Relaxed structures: Ba2AgO3

In Ba2AgO3, one O atom in 15 (next to 2 Ag) was replaced by C, N or Cl. All runs used one cell of 30 atoms, in which the atoms and the lattice relaxed.

Ba2AgO3 (Immm), relaxed in HSE03:
{"group": "Immm", "cell": {"a": 3.751, "b": 4.307, "c": 13.478}, "sites": [["Ag", "2a", 0, 0, 0], ["Ba", "4i", 0, 0, 0.3526], ["O", "2d", 0, 0.5, 0], ["O", "4i", 0, 0, 0.1576]]}

C substituting for O (next to 2 Ag) in Ba2AgO3 (Immm), 1 in 15, relaxed in r2SCAN:
{"group": "C2/m", "cell": {"a": 12.141, "b": 13.636, "c": 8.694, "beta": 130.09}, "sites": [["Ag", "2c", 0, 0, 0.5], ["Ag", "4i", 0.0983, 0.5, 0.8993], ["Ag", "4i", 0.1928, 0, 0.2885], ["Ba", "4h", 0, 0.3553, 0.5], ["Ba", "8j", 0.1027, 0.1515, 0.8939], ["Ba", "8j", 0.2006, 0.3535, 0.3042], ["C", "2a", 0, 0, 0], ["O", "4h", 0, 0.1594, 0.5], ["O", "4i", 0.0986, 0.5, 0.3992], ["O", "4i", 0.2089, 0, 0.8048], ["O", "8j", 0.0998, 0.3441, 0.8991], ["O", "8j", 0.1978, 0.1587, 0.2964]]}

C substituting for O (next to 2 Ag) in Ba2AgO3 (Immm), 1 in 15, relaxed in PBEsol:
{"group": "C2/m", "cell": {"a": 12.015, "b": 13.447, "c": 8.609, "beta": 129.92}, "sites": [["Ag", "2c", 0, 0, 0.5], ["Ag", "4i", 0.0981, 0.5, 0.8988], ["Ag", "4i", 0.1926, 0, 0.2882], ["Ba", "4h", 0, 0.3549, 0.5], ["Ba", "8j", 0.1026, 0.1513, 0.8947], ["Ba", "8j", 0.2007, 0.3534, 0.3039], ["C", "2a", 0, 0, 0], ["O", "4h", 0, 0.1591, 0.5], ["O", "4i", 0.1, 0.5, 0.4011], ["O", "4i", 0.2078, 0, 0.804], ["O", "8j", 0.0999, 0.3434, 0.8986], ["O", "8j", 0.1985, 0.1591, 0.2972]]}

N substituting for O (next to 2 Ag) in Ba2AgO3 (Immm), 1 in 15, relaxed in r2SCAN:
{"group": "C2/m", "cell": {"a": 12.067, "b": 13.51, "c": 8.661, "beta": 129.36}, "sites": [["Ag", "2c", 0, 0, 0.5], ["Ag", "4i", 0.0978, 0.5, 0.899], ["Ag", "4i", 0.1968, 0, 0.295], ["Ba", "4h", 0, 0.3535, 0.5], ["Ba", "8j", 0.0993, 0.148, 0.8994], ["Ba", "8j", 0.2029, 0.3528, 0.3037], ["N", "2a", 0, 0, 0], ["O", "4h", 0, 0.1585, 0.5], ["O", "4i", 0.0947, 0.5, 0.391], ["O", "4i", 0.2113, 0, 0.8148], ["O", "8j", 0.0984, 0.3458, 0.8991], ["O", "8j", 0.201, 0.1575, 0.301]]}

N substituting for O (next to 2 Ag) in Ba2AgO3 (Immm), 1 in 15, relaxed in PBEsol:
{"group": "C2/m", "cell": {"a": 11.955, "b": 13.345, "c": 8.581, "beta": 129.34}, "sites": [["Ag", "2c", 0, 0, 0.5], ["Ag", "4i", 0.0977, 0.5, 0.8989], ["Ag", "4i", 0.1964, 0, 0.2947], ["Ba", "4h", 0, 0.3533, 0.5], ["Ba", "8j", 0.0997, 0.1481, 0.8997], ["Ba", "8j", 0.2023, 0.3527, 0.303], ["N", "2a", 0, 0, 0], ["O", "4h", 0, 0.1582, 0.5], ["O", "4i", 0.0969, 0.5, 0.3946], ["O", "4i", 0.209, 0, 0.811], ["O", "8j", 0.0984, 0.3446, 0.8988], ["O", "8j", 0.2008, 0.1577, 0.3009]]}

N substituting for O (next to 2 Ag) in Ba2AgO3 (Immm), 1 in 15, relaxed in HSE06 (doubtful: the cells may differ in a second way, such as a distortion that only some of them made, so their differences needn't come from the stated change):
{"group": "C2/m", "cell": {"a": 12.069, "b": 13.4, "c": 8.679, "beta": 128.81}, "sites": [["Ag", "2c", 0, 0, 0.5], ["Ag", "4i", 0.0952, 0.5, 0.895], ["Ag", "4i", 0.1962, 0, 0.2938], ["Ba", "4h", 0, 0.3535, 0.5], ["Ba", "8j", 0.0985, 0.1479, 0.8983], ["Ba", "8j", 0.2053, 0.353, 0.3059], ["N", "2a", 0, 0, 0], ["O", "4h", 0, 0.1598, 0.5], ["O", "4i", 0.0902, 0.5, 0.3829], ["O", "4i", 0.222, 0, 0.8325], ["O", "8j", 0.0963, 0.3482, 0.8964], ["O", "8j", 0.2002, 0.1578, 0.2995]]}

Cl substituting for O (next to 2 Ag) in Ba2AgO3 (Immm), 1 in 15, relaxed in r2SCAN (doubtful: two programs disagree under PBEsol):
{"group": "C2/m", "cell": {"a": 12.017, "b": 13.524, "c": 9.187, "beta": 129.07}, "sites": [["Ag", "2c", 0, 0, 0.5], ["Ag", "4i", 0.113, 0.5, 0.9107], ["Ag", "4i", 0.2118, 0, 0.3489], ["Ba", "4h", 0, 0.3583, 0.5], ["Ba", "8j", 0.0889, 0.1562, 0.8553], ["Ba", "8j", 0.1967, 0.3515, 0.3011], ["Cl", "2a", 0, 0, 0], ["O", "4h", 0, 0.1637, 0.5], ["O", "4i", 0.0712, 0.5, 0.3616], ["O", "4i", 0.2058, 0, 0.809], ["O", "8j", 0.1095, 0.3448, 0.9042], ["O", "8j", 0.2074, 0.1598, 0.3419]]}

Cl substituting for O (next to 2 Ag) in Ba2AgO3 (Immm), 1 in 15, relaxed in PBEsol (doubtful: two programs disagree under PBEsol):
{"group": "C2/m", "cell": {"a": 11.897, "b": 13.319, "c": 9.154, "beta": 129.02}, "sites": [["Ag", "2c", 0, 0, 0.5], ["Ag", "4i", 0.113, 0.5, 0.9096], ["Ag", "4i", 0.2087, 0, 0.3489], ["Ba", "4h", 0, 0.3584, 0.5], ["Ba", "8j", 0.0889, 0.1557, 0.8535], ["Ba", "8j", 0.1962, 0.3515, 0.3015], ["Cl", "2a", 0, 0, 0], ["O", "4h", 0, 0.1632, 0.5], ["O", "4i", 0.0715, 0.5, 0.3633], ["O", "4i", 0.2074, 0, 0.809], ["O", "8j", 0.1093, 0.3438, 0.9019], ["O", "8j", 0.207, 0.1596, 0.345]]}

Cl substituting for O (next to 2 Ag) in Ba2AgO3 (Immm), 1 in 15, relaxed in HSE03 (doubtful: the cells may differ in a second way, such as a distortion that only some of them made, so their differences needn't come from the stated change):
{"group": "C2/m", "cell": {"a": 11.969, "b": 13.284, "c": 9.516, "beta": 128.5}, "sites": [["Ag", "2d", 0, 0.5, 0.5], ["Ag", "4i", 0.148, 0, 0.3534], ["Ag", "4i", 0.2058, 0.5, 0.0915], ["Ba", "4h", 0, 0.1407, 0.5], ["Ba", "8j", 0.1123, 0.3517, 0.3096], ["Ba", "8j", 0.2432, 0.1555, 0.1565], ["Cl", "2a", 0, 0, 0], ["O", "4h", 0, 0.3374, 0.5], ["O", "4i", 0.1057, 0.5, 0.8259], ["O", "4i", 0.2043, 0, 0.6489], ["O", "8j", 0.1486, 0.1604, 0.3568], ["O", "8j", 0.2102, 0.346, 0.0986]]}

Cl substituting for O (next to 2 Ag) in Ba2AgO3 (Immm), 1 in 15, relaxed in HSE06 (doubtful: the cells may differ in a second way, such as a distortion that only some of them made, so their differences needn't come from the stated change):
{"group": "C2/m", "cell": {"a": 11.96, "b": 13.273, "c": 9.516, "beta": 128.43}, "sites": [["Ag", "2d", 0, 0.5, 0.5], ["Ag", "4i", 0.1483, 0, 0.3533], ["Ag", "4i", 0.2059, 0.5, 0.0915], ["Ba", "4h", 0, 0.1407, 0.5], ["Ba", "8j", 0.1125, 0.3518, 0.3099], ["Ba", "8j", 0.2434, 0.1555, 0.1568], ["Cl", "2a", 0, 0, 0], ["O", "4h", 0, 0.3375, 0.5], ["O", "4i", 0.106, 0.5, 0.8268], ["O", "4i", 0.2041, 0, 0.6496], ["O", "8j", 0.1488, 0.1604, 0.357], ["O", "8j", 0.2102, 0.3462, 0.0985]]}
